Relaxed structures from a DFT study of the asymmetric 45.0° tilt grain boundary about [110], (-2 2 7)/(-5 5 3) in CsCl-type RuAl

They can include metastable forms and reference structures, such as a clean host or a free molecule. Learned potentials proposed many of the starting structures, and made any amorphous part.

A form of the boundary (248 Al and 248 Ru atoms), relaxed in r2SCAN:
496
Lattice="8.4373 0 -0.0001 2.1093 16.0635 0.0068 4.2099 -6.3875 49.2062" pbc="T T T"
Ru 1.055 8.032 0
Ru 5.273 8.032 0
Al 3.164 3.523 0.202
Al 7.384 3.522 0.195
Ru 3.164 15.077 0.394
Ru 7.384 15.072 0.395
Al 5.272 10.564 0.592
Al 9.492 10.563 0.594
Ru 3.167 6.059 0.79
Ru 7.383 6.056 0.791
Al 1.055 1.551 0.984
Al 5.273 1.552 0.979
Ru 5.275 13.1 1.182
Ru 9.489 13.1 1.182
Al 3.164 8.596 1.374
Al 7.383 8.594 1.379
Ru 1.054 4.088 1.575
Ru 5.276 4.089 1.573
Al 5.273 15.64 1.766
Al 9.493 15.639 1.77
Ru 3.163 11.128 1.971
Ru 7.382 11.131 1.964
Al 5.277 6.616 2.175
Al 9.491 6.617 2.166
Ru 3.164 2.112 2.365
Ru 7.383 2.115 2.362
Al 3.163 13.663 2.55
Al 7.382 13.662 2.567
Ru 9.495 9.147 2.762
Ru 5.271 9.151 2.756
Al 3.169 4.647 2.958
Al 7.38 4.652 2.963
Ru 1.056 0.132 3.146
Ru 5.273 0.145 3.137
Al 5.281 11.693 3.345
Al 9.483 11.691 3.343
Ru 3.163 7.186 3.544
Ru 7.387 7.19 3.551
Al 1.055 2.679 3.74
Al 5.275 2.684 3.738
Ru 5.266 14.228 3.931
Ru 9.498 14.227 3.935
Al 3.166 9.717 4.143
Al 7.38 9.728 4.132
Ru 9.494 5.211 4.335
Ru 5.275 5.209 4.353
Al 3.163 0.701 4.528
Al 7.384 0.705 4.522
Ru 3.161 12.253 4.711
Ru 7.384 12.258 4.746
Al 5.271 7.749 4.923
Al 9.499 7.733 4.943
Ru 3.171 3.245 5.129
Ru 7.379 3.247 5.133
Al 3.166 14.778 5.323
Al 7.38 14.812 5.272
Ru 5.279 10.296 5.504
Ru 9.484 10.29 5.499
Al 3.158 5.78 5.713
Al 7.393 5.785 5.719
Ru 1.053 1.266 5.887
Ru 5.277 1.274 5.893
Al 5.252 12.804 6.112
Al 9.507 12.8 6.12
Ru 3.167 8.306 6.306
Ru 7.386 8.315 6.291
Al 9.493 3.808 6.502
Al 5.278 3.787 6.554
Ru 3.17 -0.729 6.689
Ru 7.376 -0.724 6.681
Al 7.381 10.839 6.939
Al 3.16 10.862 6.884
Ru 5.272 6.34 7.094
Ru 9.498 6.321 7.136
Al 3.187 1.825 7.262
Al 7.366 1.828 7.274
Ru 7.372 13.437 7.437
Ru 3.164 13.359 7.508
Al 5.32 8.912 7.615
Al 9.454 8.904 7.613
Ru 3.156 4.373 7.889
Ru 7.398 4.384 7.894
Al 1.06 -0.197 8
Al 5.274 -0.135 8.04
Ru 5.271 11.413 8.319
Ru 9.486 11.392 8.317
Al 3.171 6.81 8.535
Al 7.378 6.851 8.497
Ru 9.499 2.333 8.619
Ru 5.28 2.325 8.738
Al 5.276 13.901 8.922
Al 9.464 13.873 8.892
Ru 3.173 9.314 8.955
Ru 7.383 9.358 9.188
Al 5.281 5.013 9.275
Ru 7.412 0.32 9.394
Ru 3.155 0.356 9.398
Al 9.496 4.907 9.412
Al 7.373 12.222 9.493
Ru 9.485 7.52 9.733
Al 3.156 11.896 9.686
Ru 5.283 7.554 9.751
Al 3.09 3.012 9.92
Al 7.482 3.009 9.921
Ru 3.108 14.41 10.242
Ru 5.341 -1.312 10.406
Al 5.033 9.937 10.358
Al 9.751 9.893 10.361
Al 9.483 0.747 10.666
Ru 3.149 5.545 10.908
Ru 7.411 5.561 10.907
Ru 5.31 3.451 11.234
Ru 9.417 12.283 11.222
Al 7.401 10.6 11.316
Ru 5.331 12.33 11.3
Ru 4.183 1.249 11.461
Ru 6.613 1.156 11.494
Ru 9.51 2.987 11.501
Al 3.074 -1.113 11.576
Ru 3.184 8.419 11.831
Al 5.25 6.827 11.939
Al 9.528 6.887 11.961
Ru 7.375 8.284 12.046
Al 3.126 13.235 12.319
Al 7.402 13.296 12.338
Ru 7.405 -1.322 12.556
Al 3.196 3.567 12.646
Al 7.388 3.593 12.637
Al 5.285 9.739 12.987
Al 9.482 9.761 12.988
Ru 9.511 4.872 13.23
Ru 5.28 4.842 13.261
Ru 3.172 11.061 13.336
Al 5.299 -0.138 13.355
Al 9.437 -0.101 13.384
Ru 7.369 11.151 13.562
Ru 3.098 1.197 13.685
Al 7.408 6.24 13.704
Al 3.156 6.278 13.669
Ru 7.43 1.349 13.85
Al 5.229 12.475 14.044
Al 9.521 12.493 14.018
Ru 5.277 7.589 14.269
Ru 9.496 7.624 14.285
Al 5.254 2.624 14.508
Al 9.521 2.673 14.482
Ru 7.398 13.827 14.727
Ru 11.585 13.837 14.708
Al 7.381 8.934 14.817
Al 3.169 8.953 14.803
Ru 3.189 4.047 15.076
Ru 7.36 4.032 15.081
Al 7.379 -0.849 15.217
Al 3.162 -0.849 15.27
Ru 5.269 10.302 15.436
Ru 9.496 10.327 15.438
Al 9.489 5.417 15.688
Ru 5.271 0.499 15.796
Ru 9.49 0.497 15.834
Al 5.277 5.433 15.759
Al 3.169 11.631 15.968
Al 7.377 11.646 16.082
Ru 3.16 6.786 16.21
Ru 7.388 6.788 16.227
Al 3.159 1.85 16.381
Al 7.379 1.863 16.448
Ru 5.266 13.037 16.569
Ru 9.498 13.027 16.609
Al 5.266 8.128 16.816
Al 9.498 8.143 16.822
Ru 5.264 3.217 17.032
Ru 9.499 3.227 17.018
Al 5.267 -1.665 17.233
Al 9.496 -1.667 17.23
Ru 3.164 9.497 17.388
Ru 7.38 9.479 17.395
Al 3.163 4.604 17.603
Al 7.38 4.596 17.604
Ru 3.167 -0.299 17.788
Ru 7.375 -0.32 17.782
Al 5.275 10.858 17.965
Al 9.486 10.85 17.976
Ru 5.273 5.958 18.223
Ru 9.489 5.955 18.195
Al 5.278 1.038 18.358
Al 9.484 1.043 18.367
Ru 11.595 12.202 18.547
Ru 7.383 12.211 18.578
Al 3.159 7.314 18.75
Al 7.384 7.312 18.762
Ru 3.163 2.405 18.946
Ru 7.381 2.408 18.968
Al 5.267 13.57 19.123
Al 9.492 13.568 19.14
Ru 5.269 8.673 19.348
Ru 9.492 8.672 19.355
Al 9.493 3.768 19.542
Al 5.27 3.765 19.552
Ru 5.267 -1.133 19.745
Ru 9.492 -1.134 19.743
Al 7.38 10.028 19.922
Al 11.6 10.034 19.923
Ru 3.162 5.131 20.132
Ru 7.381 5.129 20.134
Al 3.161 0.229 20.319
Al 7.38 0.221 20.312
Ru 5.271 11.394 20.502
Ru 9.489 11.387 20.515
Al 5.272 6.495 20.731
Al 9.49 6.491 20.717
Ru 5.271 1.582 20.9
Ru 9.487 1.584 20.902
Al 11.597 12.745 21.087
Al 7.381 12.75 21.101
Ru 7.381 7.853 21.295
Ru 11.597 7.853 21.291
Al 3.162 2.944 21.482
Al 7.378 2.947 21.494
Ru 3.159 -1.958 21.673
Ru 7.381 -1.957 21.681
Al 5.27 9.212 21.876
Al 9.489 9.21 21.884
Ru 5.269 4.306 22.077
Ru 9.49 4.306 22.073
Al 5.269 -0.596 22.272
Al 9.49 -0.595 22.274
Ru 7.379 10.57 22.457
Ru 11.598 10.572 22.459
Al 3.161 5.672 22.661
Al 7.378 5.67 22.66
Ru 3.161 0.767 22.849
Ru 7.379 0.764 22.848
Al 5.27 11.93 23.044
Al 9.488 11.929 23.048
Ru 5.27 7.033 23.247
Ru 9.488 7.028 23.243
Al 5.27 2.123 23.433
Al 9.487 2.124 23.433
Ru 5.269 -2.776 23.63
Ru 9.488 -2.777 23.63
Al 7.38 8.392 23.828
Al 11.595 8.391 23.826
Ru 3.16 3.486 24.018
Ru 7.378 3.487 24.021
Al 3.16 -1.414 24.211
Al 7.378 -1.414 24.214
Ru 5.268 9.752 24.407
Ru 9.488 9.751 24.412
Al 5.268 4.85 24.605
Al 9.488 4.847 24.604
Ru 5.268 -0.054 24.797
Ru 9.488 -0.055 24.802
Al 7.378 11.11 24.995
Al 11.596 11.11 24.998
Ru 7.378 6.21 25.188
Ru 11.595 6.211 25.191
Al 3.16 1.306 25.383
Al 7.376 1.304 25.381
Ru 5.268 12.474 25.579
Ru 9.487 12.473 25.579
Al 5.269 7.573 25.776
Al 9.485 7.574 25.776
Ru 5.268 2.668 25.966
Ru 9.486 2.663 25.962
Al 5.268 -2.232 26.161
Al 9.486 -2.234 26.165
Ru 7.377 8.933 26.361
Ru 11.595 8.93 26.36
Al 7.377 4.027 26.549
Al 11.594 4.025 26.548
Ru 3.158 -0.875 26.75
Ru 7.377 -0.874 26.752
Al 5.266 10.292 26.935
Al 9.487 10.293 26.937
Ru 5.266 5.391 27.136
Ru 9.487 5.391 27.132
Al 5.267 0.487 27.325
Al 9.486 0.485 27.333
Ru 7.375 11.654 27.528
Ru 11.597 11.654 27.536
Al 7.377 6.75 27.715
Al 11.594 6.753 27.727
Ru 3.159 1.844 27.918
Ru 7.375 1.844 27.914
Al 7.375 -3.053 28.108
Al 3.158 -3.048 28.122
Ru 5.269 8.113 28.307
Ru 9.484 8.115 28.309
Al 5.266 3.206 28.492
Al 9.484 3.202 28.478
Ru 5.267 -1.691 28.694
Ru 9.485 -1.697 28.707
Al 7.376 9.476 28.897
Al 11.595 9.467 28.89
Ru 7.375 4.568 29.075
Ru 11.593 4.566 29.076
Al 3.156 -0.337 29.286
Al 7.376 -0.332 29.287
Ru 5.264 10.831 29.466
Ru 9.489 10.83 29.464
Al 5.263 5.929 29.667
Al 9.485 5.932 29.657
Ru 5.264 1.024 29.854
Ru 9.487 1.024 29.861
Al 5.264 -3.871 30.069
Al 9.489 -3.873 30.086
Ru 7.374 7.289 30.241
Ru 11.593 7.292 30.263
Al 7.371 2.385 30.446
Al 11.597 2.383 30.459
Ru 7.373 -2.515 30.631
Ru 3.16 -2.505 30.662
Al 5.272 8.654 30.842
Al 9.478 8.659 30.851
Ru 5.267 3.742 31.014
Ru 9.482 3.739 30.986
Al 5.27 -1.153 31.233
Al 9.48 -1.161 31.244
Ru 7.381 10.017 31.427
Ru 11.589 9.996 31.421
Al 7.375 5.101 31.605
Al 11.592 5.093 31.606
Ru 7.376 0.218 31.814
Ru 11.592 0.2 31.821
Al 5.26 11.364 31.979
Al 9.489 11.362 31.976
Ru 5.257 6.47 32.191
Ru 9.492 6.48 32.177
Al 5.258 1.554 32.387
Al 9.489 1.568 32.393
Ru 5.258 -3.33 32.599
Ru 9.489 -3.34 32.64
Al 7.377 7.834 32.761
Al 11.597 7.847 32.828
Ru 7.368 2.909 32.982
Ru 11.596 2.911 32.999
Al 7.379 -1.949 33.127
Al 11.587 -1.934 33.241
Al 9.479 4.264 33.45
Ru 5.266 9.2 33.374
Ru 9.485 9.198 33.413
Al 5.267 4.28 33.521
Ru 5.26 -0.63 33.771
Ru 9.487 -0.605 33.773
Al 11.594 10.546 33.939
Al 7.377 10.545 33.992
Ru 7.396 5.665 34.128
Ru 11.567 5.65 34.133
Al 11.586 0.744 34.406
Al 7.375 0.762 34.392
Ru 3.171 -4.14 34.501
Ru 7.358 -4.13 34.481
Al 5.235 7.024 34.727
Al 9.502 7.073 34.701
Ru 5.26 2.072 34.924
Ru 9.479 2.107 34.94
Al 5.235 -2.796 35.191
Al 9.527 -2.778 35.165
Ru 7.326 8.348 35.359
Al 11.6 3.418 35.54
Al 7.347 3.457 35.505
Ru 11.657 8.5 35.524
Ru 7.387 -1.454 35.647
Al 5.319 9.798 35.825
Ru 11.583 -1.364 35.873
Ru 9.476 4.855 35.948
Al 9.456 9.835 35.854
Ru 5.245 4.825 35.979
Al 5.274 -0.064 36.221
Al 9.471 -0.042 36.222
Al 7.368 6.104 36.572
Al 11.56 6.13 36.563
Ru 7.351 11.019 36.653
Al 7.354 -3.599 36.871
Al 11.63 -3.538 36.89
Ru 7.381 1.413 37.163
Al 5.228 2.81 37.248
Al 9.505 2.87 37.27
Ru 11.572 1.278 37.378
Al 11.682 10.81 37.633
Ru 5.246 6.71 37.708
Ru 10.573 8.448 37.748
Ru 8.143 8.541 37.715
Ru 9.425 -2.633 37.909
Al 7.355 -0.903 37.893
Ru 5.339 -2.587 37.987
Ru 9.445 6.245 37.975
Ru 7.344 4.135 38.302
Ru 11.607 4.152 38.301
Al 5.273 8.95 38.543
Al 5.005 -0.196 38.848
Ru 9.415 11.009 38.803
Al 9.723 -0.241 38.851
Ru 11.648 -4.713 38.967
Al 7.274 6.688 39.288
Al 11.665 6.685 39.289
Al 11.6 -2.199 39.523
Ru 9.473 2.143 39.458
Ru 5.27 2.177 39.476
Al 7.383 -2.525 39.716
Al 5.26 4.79 39.797
Ru 11.601 9.341 39.811
Ru 7.344 9.377 39.815
Al 9.475 4.684 39.934
Ru 7.373 0.339 40.021
Al 5.292 -4.176 40.317
Al 9.48 -4.204 40.287
Ru 11.582 0.382 40.254
Ru 9.476 7.372 40.471
Ru 5.257 7.364 40.59
Al 7.378 2.846 40.712
Al 11.584 2.887 40.674
Ru 5.269 -1.695 40.892
Ru 9.485 -1.716 40.89
Al 9.481 9.832 41.169
Al 13.696 9.894 41.209
Ru 7.357 5.313 41.315
Ru 11.599 5.324 41.32
Al 5.302 0.793 41.596
Al 9.435 0.785 41.594
Ru 11.591 -3.662 41.701
Ru 7.384 -3.741 41.772
Al 7.39 7.869 41.935
Al 11.569 7.871 41.947
Ru 5.258 3.376 42.073
Ru 9.484 3.357 42.115
Al 11.595 -1.166 42.325
Al 7.375 -1.142 42.27
Ru 7.38 10.421 42.528
Ru 11.585 10.426 42.52
Al 5.263 5.889 42.707
Al 9.478 5.91 42.655
Ru 7.37 1.381 42.918
Ru 11.589 1.391 42.903
Al 5.249 -3.103 43.089
Al 9.504 -3.107 43.097
Ru 9.478 8.423 43.316
Ru 13.703 8.431 43.322
Al 7.363 3.912 43.49
Al 11.598 3.917 43.496
Ru 5.272 -0.593 43.71
Ru 9.477 -0.599 43.705
Al 7.376 -5.115 43.937
Al 11.59 -5.081 43.886
Ru 7.377 6.45 44.076
Ru 11.585 6.452 44.08
Al 9.485 1.948 44.286
Al 5.257 1.964 44.266
Ru 7.372 -2.561 44.463
Ru 11.595 -2.556 44.498
Al 7.372 8.992 44.687
Al 11.592 8.996 44.681
Ru 5.262 4.486 44.874
Ru 9.481 4.488 44.856
Al 7.376 -0.031 45.077
Al 11.59 -0.02 45.066
Ru 5.258 -4.53 45.274
Ru 9.49 -4.531 45.278
Al 9.481 7.013 45.471
Al 13.701 7.018 45.469
Ru 7.369 2.507 45.658
Ru 11.593 2.51 45.665
Al 5.273 -1.994 45.866
Al 9.475 -1.996 45.864
Ru 9.482 9.552 46.072
Ru 13.7 9.565 46.063
Al 7.376 5.045 46.246
Al 11.587 5.049 46.251
Ru 5.261 0.55 46.447
Ru 9.485 0.546 46.453
Al 7.374 -3.965 46.642
Al 11.593 -3.967 46.659
Ru 7.373 7.582 46.847
Ru 11.592 7.585 46.844
Al 5.265 3.079 47.043
Al 9.479 3.081 47.034
Ru 7.374 -1.434 47.245
Ru 11.593 -1.431 47.238
Al 5.263 -5.942 47.439
Al 9.483 -5.943 47.443
Ru 9.48 5.608 47.636
Ru 13.702 5.608 47.634
Al 7.373 1.103 47.83
Al 11.592 1.101 47.835
Ru 5.267 -3.403 48.027
Ru 9.48 -3.403 48.027
Al 9.483 8.145 48.23
Al 13.701 8.146 48.224
Ru 7.373 3.641 48.418
Ru 11.589 3.638 48.419
Al 5.264 -0.866 48.615
Al 9.484 -0.867 48.617
Ru 7.372 -5.375 48.814
Ru 11.592 -5.38 48.815
Al 7.372 6.175 49.014
Al 11.592 6.173 49.007
